Relaxed structures: C2/c BiO2(100) on P63/mmc MoSe2(0001)

2 cells of BiO2(100) on 6 of MoSe2(0001), with [001] along [1-100]; the film is strained by +3.1% and −3.9% in the plane and +1.3% along its normal. The learned potential PET-MAD placed the film on the substrate, for up to three pairs of terminations. DFT then relaxed up to 6 Å on each side of the interface, with the rest of the substrate held and the rest of the film rigid, and the same atoms of each slab alone.

The strained slab of C2/c BiO2(100) alone (32 Bi and 64 O atoms), relaxed in r2SCAN+rVV10:
96
Lattice="0 5.733 0 -9.9299 0 0 0 0 35.84" pbc="T T F"
Bi -6.015 0.657 6.685
Bi -1.05 0.657 6.684
O -5.08 2.536 7.109
O -0.114 2.535 7.109
O -9.139 5.554 7.201
O -4.175 5.553 7.202
O -7.263 1.702 8.227
O -2.297 1.701 8.229
O -6.643 4.856 8.298
O -1.678 4.856 8.299
Bi -5.744 3.035 8.974
Bi -0.778 3.035 8.974
Bi -8.364 0.102 9.08
Bi -3.4 0.102 9.08
O -9.814 1.351 9.925
O -4.849 1.351 9.925
O -9.187 4.123 9.91
O -4.223 4.123 9.91
O -6.625 3.404 10.832
O -1.659 3.404 10.832
O -7.498 0.513 10.927
O -2.533 0.513 10.926
Bi -8.193 2.429 11.989
Bi -3.228 2.429 11.989
Bi -5.884 5.292 11.987
Bi -0.919 5.292 11.987
O -6.582 1.508 13.078
O -1.617 1.508 13.078
O -7.495 4.375 13.078
O -2.53 4.375 13.078
O -9.178 0.854 14.115
O -4.213 0.854 14.115
O -9.862 3.719 14.115
O -4.897 3.719 14.115
Bi -5.797 2.004 14.954
Bi -0.832 2.004 14.954
Bi -8.279 4.871 14.955
Bi -3.314 4.871 14.955
O -6.698 0.29 15.796
O -1.733 0.29 15.796
O -7.382 3.154 15.792
O -2.417 3.154 15.792
O -5.016 2.497 16.833
O -0.051 2.497 16.833
O -9.065 5.368 16.829
O -4.101 5.368 16.829
Bi -8.367 1.582 17.919
Bi -3.402 1.582 17.919
Bi -5.71 4.451 17.921
Bi -0.745 4.451 17.921
O -5.012 0.664 19.011
O -0.047 0.664 19.011
O -9.065 3.531 19.01
O -4.1 3.531 19.01
O -7.38 0.008 20.048
O -2.415 0.008 20.048
O -6.696 2.876 20.047
O -1.731 2.876 20.047
Bi -5.796 1.161 20.887
Bi -0.832 1.161 20.887
Bi -8.28 4.026 20.886
Bi -3.315 4.026 20.886
O -9.18 2.313 21.728
O -4.215 2.313 21.728
O -9.865 5.176 21.724
O -4.9 5.176 21.724
O -6.583 1.658 22.761
O -1.618 1.658 22.761
O -7.499 4.52 22.766
O -2.534 4.52 22.766
Bi -8.193 0.74 23.854
Bi -3.228 0.74 23.854
Bi -5.884 3.604 23.852
Bi -0.919 3.604 23.852
O -6.577 5.522 24.923
O -1.612 5.522 24.923
O -7.456 2.629 25.013
O -2.491 2.629 25.013
O -9.222 4.691 25.914
O -4.257 4.691 25.914
O -9.862 1.924 25.953
O -4.897 1.924 25.953
Bi -5.709 0.198 26.77
Bi -0.744 0.198 26.77
Bi -8.323 3.009 26.871
Bi -3.358 3.009 26.871
O -7.442 1.171 27.544
O -2.477 1.171 27.544
O -6.801 4.329 27.627
O -1.836 4.329 27.627
O -9.914 0.466 28.665
O -4.949 0.466 28.665
O -8.993 3.501 28.743
O -4.028 3.501 28.743
Bi -8.052 5.379 29.179
Bi -3.087 5.379 29.179
